Relaxed surfaces of TiWCu (P4/nmm)

Miller indices refer to the conventional cell with roughly a = 3.2 Å, c = 8.9 Å. A slab's termination, or an adsorbate's site, needn't be the most stable one. Unless it was free, the lattice is the bulk crystal's, which may come from another functional.

A (001) slab with Ti2 beyond the crystal's formula (2 Cu, 4 Ti and 2 W atoms), relaxed in r2SCAN:
8
Lattice="3.143 0 0 0 3.143 0 0 0 25.1082" pbc="T T F"
Ti 0.786 0.786 7.486
W 2.357 2.357 8.928
Ti 0.786 0.786 10.494
Cu 2.357 2.357 11.932
Cu 0.786 0.786 13.177
Ti 2.357 2.357 14.614
W 0.786 0.786 16.18
Ti 2.357 2.357 17.622

A (001) slab with Ti2W2 beyond the crystal's formula (2 Cu, 4 Ti and 4 W atoms), relaxed in r2SCAN:
10
Lattice="3.143 0 0 0 3.143 0 0 0 28.3293" pbc="T T F"
Ti 2.357 2.357 7.427
W 0.786 0.786 8.956
W 2.357 2.357 10.504
Ti 0.786 0.786 12.137
Cu 2.357 2.357 13.528
Cu 0.786 0.786 14.802
Ti 2.357 2.357 16.193
W 0.786 0.786 17.825
W 2.357 2.357 19.373
Ti 0.786 0.786 20.902

A (001) slab with Cu2 beyond the crystal's formula (4 Cu, 2 Ti and 2 W atoms), relaxed in r2SCAN:
8
Lattice="3.143 0 0 0 3.143 0 0 0 24.8471" pbc="T T F"
Cu 2.357 2.357 7.521
Cu 0.786 0.786 8.611
Ti 2.357 2.357 10.055
W 0.786 0.786 11.656
W 2.357 2.357 13.191
Ti 0.786 0.786 14.792
Cu 2.357 2.357 16.236
Cu 0.786 0.786 17.326

A (001) slab with Cu4Ti2 beyond the crystal's formula (6 Cu, 4 Ti and 2 W atoms), relaxed in r2SCAN:
12
Lattice="3.143 0 0 0 3.143 0 0 0 30.883" pbc="T T F"
Cu 2.357 2.357 7.661
Ti 0.786 0.786 8.987
Cu 2.357 2.357 10.398
Cu 0.786 0.786 11.645
Ti 2.357 2.357 13.075
W 0.786 0.786 14.671
W 2.357 2.357 16.212
Ti 0.786 0.786 17.808
Cu 2.357 2.357 19.238
Cu 0.786 0.786 20.485
Ti 2.357 2.357 21.896
Cu 0.786 0.786 23.222

A (001) slab with Cu2Ti4 beyond the crystal's formula (4 Cu, 6 Ti and 2 W atoms), relaxed in r2SCAN:
12
Lattice="3.143 0 0 0 3.143 0 0 0 30.883" pbc="T T F"
Ti 2.357 2.357 7.336
Ti 0.786 0.786 8.984
Cu 2.357 2.357 10.385
Cu 0.786 0.786 11.656
Ti 2.357 2.357 13.065
W 0.786 0.786 14.676
W 2.357 2.357 16.207
Ti 0.786 0.786 17.818
Cu 2.357 2.357 19.227
Cu 0.786 0.786 20.498
Ti 2.357 2.357 21.899
Ti 0.786 0.786 23.547

A (001) slab with Cu2 beyond the crystal's formula (6 Cu, 4 Ti and 4 W atoms), relaxed in r2SCAN:
14
Lattice="3.143 0 0 0 6.2861 0 0 0 24.8471" pbc="T T F"
Cu 2.357 5.498 7.533
Cu 0.786 0.798 8.622
Cu 0.786 3.913 8.626
Ti 2.357 5.5 10.036
Ti 2.357 2.355 10.051
W 0.786 0.786 11.661
W 0.786 3.928 11.658
W 2.357 2.358 13.189
W 2.357 5.5 13.187
Ti 0.786 0.786 14.811
Ti 0.786 3.931 14.796
Cu 2.357 2.373 16.221
Cu 2.357 5.488 16.225
Cu 0.786 0.788 17.315

A (001) slab (4 Cu, 4 Ti and 4 W atoms), relaxed in r2SCAN:
12
Lattice="3.143 0 0 0 3.143 0 0 0 31.144" pbc="T T F"
Cu 0.786 0.786 7.372
Ti 2.357 2.357 8.782
W 0.786 0.786 10.388
W 2.357 2.357 11.92
Ti 0.786 0.786 13.536
Cu 2.357 2.357 14.936
Cu 0.786 0.786 16.208
Ti 2.357 2.357 17.608
W 0.786 0.786 19.224
W 2.357 2.357 20.756
Ti 0.786 0.786 22.362
Cu 2.357 2.357 23.772
